Relaxed structures: Cmce Ba5Sb4(001) on I4/mmm Rb2CaH4(001)

1 cell of Ba5Sb4(001) on 4 of Rb2CaH4(001), with [010] along [010]; the film is strained by +0.1% and −1.6% in the plane and +0.7% along its normal. The learned potential PET-MAD placed the film on the substrate, for up to three pairs of terminations. DFT then relaxed up to 6 Å on each side of the interface, with the rest of the substrate held and the rest of the film rigid, and the same atoms of each slab alone.

The interface (25 Ba, 12 Ca, 48 H, 24 Rb and 20 Sb atoms), relaxed in r2SCAN+rVV10:
129
Lattice="-8.918 0 0 -4.459 -8.918 0 0 0 56" pbc="T T F"
H -8.918 -4.467 6.809
H -4.459 -4.467 6.809
H -8.918 -0.008 6.809
H -4.459 -0.008 6.809
Rb -11.148 -6.694 6.905
Rb -6.689 -6.694 6.905
Rb -6.689 -2.235 6.905
Rb -2.229 -2.235 6.905
H -11.15 -8.916 9.118
Ca -8.919 -8.917 9.101
H -6.691 -8.916 9.118
Ca -4.46 -8.917 9.101
H -8.915 -6.687 9.121
H -4.456 -6.687 9.121
Ca -8.919 -4.458 9.101
H -6.691 -4.457 9.118
Ca -4.46 -4.458 9.101
H -2.232 -4.457 9.118
H -8.915 -2.228 9.121
H -4.456 -2.228 9.121
Rb -11.148 -6.689 11.275
Rb -6.689 -6.689 11.275
Rb -6.689 -2.229 11.275
Rb -2.229 -2.229 11.275
H -8.918 -4.459 11.398
H -4.459 -4.459 11.398
H -4.459 0 11.398
H 0 0 11.398
H -11.148 -6.689 14.151
H -6.689 -6.689 14.151
H -6.689 -2.229 14.151
H -2.229 -2.229 14.151
Rb -8.918 -4.459 14.275
Rb -4.459 -4.459 14.275
Rb -4.459 0 14.275
Rb 0 0 14.275
Ca -11.148 -6.689 16.453
H -8.918 -6.689 16.453
Ca -6.689 -6.689 16.453
H -4.459 -6.689 16.453
H -6.689 -4.459 16.453
H -2.229 -4.459 16.453
H -8.918 -2.229 16.453
Ca -6.689 -2.229 16.453
H -4.459 -2.229 16.453
Ca -2.229 -2.229 16.453
H -6.689 0 16.453
H -2.229 0 16.453
Rb -8.918 -4.459 18.631
Rb -4.459 -4.459 18.631
Rb -4.459 0 18.631
Rb 0 0 18.631
H -11.148 -6.689 18.755
H -6.689 -6.689 18.755
H -6.689 -2.229 18.755
H -2.229 -2.229 18.755
H -8.918 -4.459 21.508
H -4.459 -4.459 21.508
H -4.459 0 21.508
H 0 0 21.508
Rb -11.148 -6.689 21.631
Rb -6.689 -6.689 21.631
Rb -6.689 -2.229 21.631
Rb -2.229 -2.229 21.631
H -4.316 -6.752 23.615
H -8.778 -2.165 23.622
H -6.648 0 23.715
Ca -4.5 -4.583 23.75
H -6.727 -4.471 23.778
H -2.268 -4.445 23.778
Ca -8.96 -4.336 23.75
Ca -4.428 0 23.829
Ca -13.353 -8.916 23.933
H -8.916 -6.632 23.866
H -4.457 -2.286 23.865
H -6.673 -8.912 23.982
Rb -11.007 -6.615 25.721
Rb -6.555 -2.301 25.718
H -4.526 -4.978 25.983
H -8.985 -3.953 25.984
H -4.747 -0.006 26.177
H -12.723 -8.912 26.357
Rb -7.392 -6.402 26.383
Rb -2.944 -2.524 26.389
Ba -4.43 -6.326 28.354
Ba -8.892 -2.617 28.355
Sb -2.282 -0.009 29.02
Ba -5.667 -0.011 29.192
Sb -10.327 -5.453 29.419
Sb -5.869 -3.488 29.414
Sb -0.077 -0.013 30.794
Ba -7.407 -6.259 31.203
Ba -2.947 -2.683 31.203
Ba -11.639 -6.385 32.634
Ba -7.178 -2.56 32.631
Sb -4.678 -0.014 33.081
Sb -5.669 -5.385 34.134
Sb -10.128 -3.563 34.128
Ba -1.211 -0.014 34.129
Sb -6.661 -0.011 35.18
Ba -8.611 -6.326 35.663
Ba -4.152 -2.619 35.662
Ba -4.149 -6.328 37.181
Ba -8.607 -2.622 37.176
Sb -2.197 -0.015 37.665
Sb -10.126 -5.381 38.71
Sb -5.664 -3.568 38.717
Ba -5.664 -0.017 38.714
Sb -0.214 -0.019 39.764
Ba -7.184 -6.326 40.245
Ba -2.721 -2.624 40.245
Ba -11.645 -6.324 41.765
Ba -7.181 -2.622 41.772
Sb -4.678 -0.014 42.249
Sb -5.669 -5.385 43.303
Sb -10.128 -3.563 43.296
Ba -1.211 -0.014 43.298
Sb -6.661 -0.011 44.348
Ba -8.598 -6.363 44.791
Ba -4.137 -2.583 44.79
Ba -4.048 -6.333 46.296
Ba -8.508 -2.615 46.291
Sb -2.29 -0.01 46.729
Sb -9.94 -5.465 47.894
Sb -5.481 -3.471 47.903
Ba -5.771 -0.009 47.92
Sb -0.279 -0.014 48.783
Ba -6.932 -6.173 49.18
Ba -2.476 -2.762 49.189

The strained slab of Cmce Ba5Sb4(001) alone (25 Ba and 20 Sb atoms), relaxed in r2SCAN+rVV10:
45
Lattice="-8.918 0 0 -4.459 -8.918 0 0 0 34.56" pbc="T T F"
Ba -4.42 -6.185 6.819
Ba -8.878 -2.764 6.816
Sb -2.14 -0.015 7.268
Ba -5.591 -0.018 8.037
Sb -10.323 -5.479 8.076
Sb -5.867 -3.473 8.077
Sb -0.101 -0.019 9.271
Ba -7.297 -6.328 9.685
Ba -2.836 -2.626 9.685
Ba -11.656 -6.366 11.201
Ba -7.195 -2.591 11.2
Sb -4.687 -0.021 11.646
Sb -5.677 -5.391 12.699
Sb -10.136 -3.569 12.693
Ba -1.219 -0.02 12.694
Sb -6.669 -0.017 13.745
Ba -8.619 -6.333 14.228
Ba -4.16 -2.626 14.227
Ba -4.157 -6.335 15.746
Ba -8.615 -2.629 15.741
Sb -2.205 -0.022 16.23
Sb -10.134 -5.388 17.275
Sb -5.672 -3.575 17.282
Ba -5.672 -0.023 17.279
Sb -0.222 -0.025 18.329
Ba -7.192 -6.332 18.81
Ba -2.729 -2.63 18.81
Ba -11.653 -6.331 20.33
Ba -7.189 -2.628 20.337
Sb -4.687 -0.021 20.814
Sb -5.677 -5.391 21.868
Sb -10.136 -3.569 21.861
Ba -1.219 -0.02 21.863
Sb -6.669 -0.017 22.913
Ba -8.606 -6.37 23.356
Ba -4.146 -2.589 23.355
Ba -4.056 -6.34 24.861
Ba -8.516 -2.621 24.856
Sb -2.298 -0.017 25.294
Sb -9.948 -5.471 26.46
Sb -5.49 -3.478 26.468
Ba -5.779 -0.016 26.485
Sb -0.287 -0.021 27.348
Ba -6.941 -6.18 27.745
Ba -2.484 -2.769 27.754
